Relaxed crystal structures

Sr2Sc2Sn2O (I4/mmm), relaxed in r2SCAN+rVV10:
{"group": "I4/mmm", "cell": {"a": 4.535, "c": 16.977}, "sites": [["Sr", "4e", 0, 0, 0.1685], ["Sc", "4c", 0, 0.5, 0], ["Sn", "4e", 0, 0, 0.3789], ["O", "2a", 0, 0, 0]]}
